Relaxed structures: Zn0.9375Cd0.0625S0.25Se0.75/AlP on GaAs0.1875P0.8125(110)

Each layer is strained to the substrate's lattice, and an alloy is one quasirandom cell.

Bulk Zn0.9375Cd0.0625S0.25Se0.75, strained in its (110) plane (1 Cd, 4 S, 12 Se and 15 Zn atoms), relaxed in r2SCAN+rVV10:
32
Lattice="7.7442 0 0 0 10.952 0 0 0 8.0903" pbc="T T T"
Se 1.926 4.093 1.048
S 1.941 9.578 1.043
Se 5.801 9.582 1.036
Zn 3.811 10.922 1.016
Se 5.819 4.092 1.051
Zn 0 5.544 1.079
Zn 3.873 5.529 1.086
Zn 0.059 10.95 1.078
S 0.013 6.963 2.895
Zn 1.969 8.22 2.948
S 0.009 1.312 3.022
Se 3.864 1.308 3.018
Zn 1.88 2.675 3.023
Zn 5.864 2.66 3.018
S 3.86 6.842 3.023
Zn 5.777 8.164 2.999
Zn 0.006 0.044 4.988
Se 2.014 4.012 5.031
Se 5.73 4.008 5.034
Zn 3.867 5.549 4.98
Cd 0.004 5.617 4.991
Se 1.926 9.525 5.028
Se 5.819 9.535 5.017
Zn 3.866 10.95 5.051
Se 0.008 1.31 7.09
Se 3.863 1.312 7.096
Zn 5.807 2.749 7.112
Zn 1.936 2.765 7.1
Se 3.86 6.823 7.087
Zn 5.783 8.282 7.091
Se 0.015 6.935 7.205
Zn 1.964 8.335 7.163

Bulk AlP, strained in its (110) plane (AlP), relaxed in r2SCAN+rVV10:
{"group": "Imm2", "cell": {"a": 3.857, "b": 3.872, "c": 5.476}, "sites": [["Al", "2a", 0, 0, 0.2502], ["P", "2b", 0, 0.5, 0.4998]]}

A superlattice of the two layers (32 Al, 2 Cd, 32 P, 8 S, 24 Se and 30 Zn atoms), relaxed in r2SCAN:
128
Lattice="7.7442 0 0 0 10.952 0 0 0 31.6106" pbc="T T T"
Zn -0.001 5.589 0.902
Zn 3.809 10.945 0.852
Zn 0.061 0.042 0.957
Se 1.926 4.067 1.037
Se 5.819 4.067 1.044
Zn 3.873 5.576 0.979
S 1.933 9.518 0.982
Se 5.81 9.535 0.999
S 0.017 6.887 2.837
Zn 1.969 8.151 2.913
S 0.009 1.235 2.998
Se 3.864 1.208 2.966
Zn 1.886 2.591 2.993
Zn 5.858 2.578 2.99
S 3.863 6.778 3.005
Zn 5.785 8.095 2.974
Cd 0.007 5.55 4.943
Se 2.016 3.937 4.999
Se 5.731 3.937 5
Zn 3.867 5.479 4.951
Se 1.925 9.451 4.995
Se 5.823 9.461 4.996
Zn 0.007 10.926 4.963
Zn 3.868 10.876 5.019
Se 0.008 1.239 7.069
Se 3.864 1.236 7.072
Zn 1.938 2.694 7.078
Zn 5.806 2.679 7.081
Se 3.863 6.749 7.066
Zn 5.791 8.205 7.077
Zn 1.965 8.258 7.136
Se 0.019 6.849 7.179
Se 1.928 4.016 9.124
Se 5.818 4.016 9.119
S 1.941 9.506 9.106
Se 5.803 9.506 9.117
Zn 0.058 10.879 9.15
Zn 3.813 10.853 9.096
Zn 0 5.468 9.159
Zn 3.874 5.457 9.158
S 0.015 6.887 10.981
Zn 1.967 8.156 11.017
S 0.009 1.238 11.095
Se 3.865 1.228 11.11
Zn 1.883 2.603 11.105
Zn 5.863 2.587 11.089
S 3.859 6.775 11.092
Zn 5.78 8.097 11.093
Zn 3.868 5.452 13.026
Se 2.01 3.927 13.125
Se 5.734 3.928 13.107
Cd 0.003 5.541 13.082
Se 1.922 9.446 13.103
Se 5.823 9.446 13.131
Zn 0.001 10.917 13.056
Zn 3.871 10.862 13.146
Se 7.742 1.304 15.135
Se 3.872 6.777 15.125
Se 3.873 1.287 15.184
Zn 1.941 2.799 15.294
Zn 5.803 2.807 15.284
Se 7.743 6.887 15.305
Zn 1.971 8.327 15.294
Zn 5.771 8.325 15.314
Al -0.001 0.006 17.204
Al 3.87 0.015 17.247
P 1.935 4.154 17.169
P 5.807 4.154 17.166
Al 3.871 5.475 17.196
P 1.943 9.649 17.187
P 5.799 9.651 17.197
Al -0.001 5.471 17.257
P 7.743 1.44 19.082
P 3.871 1.452 19.108
Al 1.933 2.807 19.099
Al 5.809 2.807 19.098
P 3.871 6.909 19.077
P 7.743 6.912 19.118
Al 1.935 8.275 19.099
Al 5.806 8.274 19.103
Al 3.871 0.062 21.026
Al 7.743 0.061 21.016
P 1.934 4.174 21.03
P 5.808 4.173 21.031
Al 3.871 5.538 21.017
Al 7.743 5.538 21.041
P 1.936 9.647 21.029
P 5.806 9.648 21.029
P 7.743 1.433 22.947
P 3.871 6.911 22.948
P 3.871 1.435 22.95
Al 1.935 2.799 22.954
Al 5.807 2.799 22.956
P 7.743 6.916 22.958
Al 1.936 8.279 22.96
Al 5.806 8.278 22.955
Al 3.871 0.062 24.875
Al 7.743 0.063 24.88
P 1.934 4.174 24.879
P 5.808 4.174 24.883
Al 3.871 5.539 24.879
Al 7.743 5.539 24.877
P 1.936 9.648 24.891
P 5.806 9.65 24.88
P 3.872 1.44 26.793
P 7.742 1.436 26.809
Al 1.935 2.8 26.804
Al 5.807 2.805 26.813
P 3.872 6.906 26.813
P 7.742 6.91 26.798
Al 1.936 8.273 26.819
Al 5.806 8.275 26.803
Al 0.001 0.064 28.741
Al 3.87 0.071 28.718
P 1.935 4.175 28.732
Al 0.003 5.54 28.723
P 1.939 9.656 28.747
P 5.805 9.657 28.725
P 5.808 4.174 28.751
Al 3.868 5.542 28.753
P 3.864 1.418 30.643
Al 1.932 2.744 30.602
Al 5.813 2.729 30.621
P 0.01 6.913 30.625
Al 5.807 8.209 30.583
Al 1.936 8.253 30.645
P 0.009 1.404 30.682
P 3.862 6.903 30.682
